Relaxed surfaces of ZrO2 (Fm-3m)

Miller indices refer to the conventional cell with roughly a = 5.1 Å. A slab's termination, or an adsorbate's site, needn't be the most stable one. Unless it was free, the lattice is the bulk crystal's, which may come from another functional.

A (111) slab (6 O and 3 Zr atoms), relaxed in r2SCAN:
9
Lattice="3.5987 0 0 -1.7994 3.1166 0 0 0 22.3458" pbc="T T F"
O 1.799 1.039 7.489
Zr 0 0 8.277
O 0 2.078 9.01
O 0 0 10.431
Zr 0 2.078 11.173
O 1.799 1.039 11.914
O 0 2.078 13.336
Zr 1.799 1.039 14.069
O 0 0 14.856

A (111) slab with F added as an adsorbate (1 F, 18 O and 9 Zr atoms, net moment 1 μB), relaxed in r2SCAN with the first 15 atoms held:
28
Lattice="0 6.2331 0 -5.3981 3.1166 0 0 0 22.3458" pbc="T T F"
O -1.799 1.039 6.239
O -3.599 4.155 6.239
O 0 4.155 6.239
Zr 0 0 7.027
Zr -1.799 3.117 7.027
Zr -3.599 6.233 7.027
O -3.599 2.078 7.76
O 0 2.078 7.76
O -1.799 5.194 7.76
O 0 0 9.181
O -1.799 3.117 9.181
O -3.599 6.233 9.181
Zr -3.599 2.078 9.923
Zr 0 2.078 9.923
Zr -1.799 5.194 9.923
O -3.599 4.155 10.412
O -1.799 1.041 10.71
O -5.396 7.273 10.71
O -3.597 2.325 12.061
O -5.185 5.073 12.061
O -2.001 5.078 12.064
Zr -1.792 1.039 12.848
Zr -5.397 7.282 12.848
Zr -3.592 4.161 13.161
O -1.558 2.982 13.576
O -0.229 6.103 13.584
O -3.597 6.512 13.573
F -3.579 4.171 15.056

A (111) slab (18 O and 9 Zr atoms), relaxed in HSE06+D4 with the first 15 atoms held:
27
Lattice="0 6.2331 0 -5.3981 3.1166 0 0 0 22.3458" pbc="T T F"
O -1.799 1.039 6.239
O -3.599 4.155 6.239
O 0 4.155 6.239
Zr 0 0 7.027
Zr -1.799 3.117 7.027
Zr -3.599 6.233 7.027
O -3.599 2.078 7.76
O 0 2.078 7.76
O -1.799 5.194 7.76
O 0 0 9.181
O -1.799 3.117 9.181
O -3.599 6.233 9.181
Zr -3.599 2.078 9.923
Zr 0 2.078 9.923
Zr -1.799 5.194 9.923
O -1.799 1.039 10.649
O -3.599 4.155 10.649
O 0 4.155 10.649
O -3.599 2.078 12.053
O 0 2.078 12.053
O -1.799 5.194 12.053
Zr -1.799 1.039 12.772
Zr -3.599 4.155 12.772
Zr 0 4.155 12.772
O 0 0 13.54
O -1.799 3.117 13.54
O -3.599 6.233 13.54

A (111) slab with F added as an adsorbate (1 F, 18 O and 9 Zr atoms, net moment 1 μB), relaxed in HSE06+D4 with the first 15 atoms held:
28
Lattice="0 6.2331 0 -5.3981 3.1166 0 0 0 22.3458" pbc="T T F"
O -1.799 1.039 6.239
O -3.599 4.155 6.239
O 0 4.155 6.239
Zr 0 0 7.027
Zr -1.799 3.117 7.027
Zr -3.599 6.233 7.027
O -3.599 2.078 7.76
O 0 2.078 7.76
O -1.799 5.194 7.76
O 0 0 9.181
O -1.799 3.117 9.181
O -3.599 6.233 9.181
Zr -3.599 2.078 9.923
Zr 0 2.078 9.923
Zr -1.799 5.194 9.923
O -3.6 4.154 10.366
O -1.799 1.04 10.694
O -5.397 7.272 10.694
O -3.598 2.371 12.004
O -5.149 5.052 12.007
O -2.033 5.06 12.012
Zr -1.79 1.038 12.807
Zr -0.001 4.164 12.807
Zr -3.591 4.164 13.128
O -1.542 2.974 13.503
O -0.245 6.093 13.513
O -3.595 6.532 13.499
F -3.587 4.169 15.014

A (221) slab (52 O and 26 Zr atoms), relaxed in r2SCAN:
78
Lattice="7.1974 0 0 0 10.7961 0 0 0 26.0269" pbc="T T F"
O 1.799 1.467 7.496
O 5.398 1.467 7.496
Zr 0 0.231 8.109
Zr 3.599 0.231 8.109
O 1.799 9.809 8.206
O 5.398 9.809 8.206
O 0 4.211 8.379
O 3.599 4.211 8.379
Zr 1.799 3.07 8.87
Zr 5.398 3.07 8.87
O 1.799 7.099 9.076
O 5.398 7.099 9.076
O 0 1.819 9.307
O 3.599 1.819 9.307
Zr 0 5.935 9.699
Zr 3.599 5.935 9.699
O 0 10.175 9.987
O 3.599 10.175 9.987
O 1.799 4.832 10.146
O 5.398 4.832 10.146
Zr 1.799 8.856 10.145
Zr 5.398 8.856 10.145
O 0 7.786 10.805
O 3.599 7.786 10.805
O 1.799 2.452 10.898
O 5.398 2.452 10.898
Zr 0 1.185 11.371
Zr 3.599 1.185 11.371
O 1.799 0.052 11.713
O 5.398 0.052 11.713
O 0 5.418 11.769
O 3.599 5.418 11.769
Zr 1.799 4.233 12.269
Zr 5.398 4.233 12.269
O 1.799 8.387 12.53
O 5.398 8.387 12.53
O 0 3.01 12.593
O 3.599 3.01 12.593
Zr 0 7.197 13.013
Zr 3.599 7.197 13.013
O 0 0.588 13.434
O 3.599 0.588 13.434
O 1.799 6.008 13.497
O 5.398 6.008 13.497
Zr 1.799 10.162 13.758
Zr 5.398 10.162 13.758
O 1.799 3.547 14.314
O 5.398 3.547 14.314
O 0 8.977 14.258
O 3.599 8.977 14.258
Zr 0 2.413 14.656
Zr 3.599 2.413 14.656
O 1.799 1.147 15.129
O 5.398 1.147 15.129
O 0 6.608 15.222
O 3.599 6.608 15.222
Zr 1.799 5.539 15.882
Zr 5.398 5.539 15.882
O 1.799 9.563 15.881
O 5.398 9.563 15.881
O 0 4.22 16.04
O 3.599 4.22 16.04
Zr 0 8.46 16.328
Zr 3.599 8.46 16.328
O 0 1.78 16.72
O 3.599 1.78 16.72
O 1.799 7.296 16.951
O 5.398 7.296 16.951
Zr 1.799 0.529 17.157
Zr 5.398 0.529 17.157
O 0 10.184 17.648
O 3.599 10.184 17.648
O 1.799 4.586 17.821
O 5.398 4.586 17.821
Zr 0 3.368 17.918
Zr 3.599 3.368 17.918
O 1.799 2.132 18.531
O 5.398 2.132 18.531

A (310) slab (26 O and 13 Zr atoms), relaxed in r2SCAN with the first 15 atoms held:
39
Lattice="5.0893 0 0 0 8.0469 0 0 0 26.2657" pbc="T T F"
O 1.272 0.805 11.523
O 3.817 0.805 11.523
Zr 0 4.828 11.523
O 1.272 3.219 12.328
O 3.817 3.219 12.328
Zr 2.545 7.242 12.328
Zr 0 1.609 13.133
O 1.272 5.633 13.133
O 3.817 5.633 13.133
O 1.272 0 13.938
O 3.817 0 13.938
Zr 2.545 4.023 13.938
O 1.272 2.414 14.742
O 3.817 2.414 14.742
Zr 0 6.438 14.742
O 1.612 4.661 7.667
O 3.889 7.154 8.422
Zr 0.462 3.274 8.565
O 1.356 1.532 9.052
Zr 2.678 5.712 9.076
O 3.982 1.894 9.245
O 4.181 4.386 9.6
Zr 4.909 0.106 9.827
O 1.546 3.987 10.105
O 1.281 6.554 10.356
Zr 2.539 2.239 10.715
O 3.826 6.461 10.895
O 1.263 4.804 15.37
Zr 2.55 0.98 15.551
O 3.809 4.712 15.909
O 3.543 7.279 16.161
Zr 0.18 3.113 16.439
O 0.908 6.879 16.666
O 1.107 1.325 17.02
O 3.733 1.687 17.214
Zr 2.411 5.554 17.19
Zr 4.627 7.992 17.701
O 1.2 4.111 17.843
O 3.477 6.605 18.598
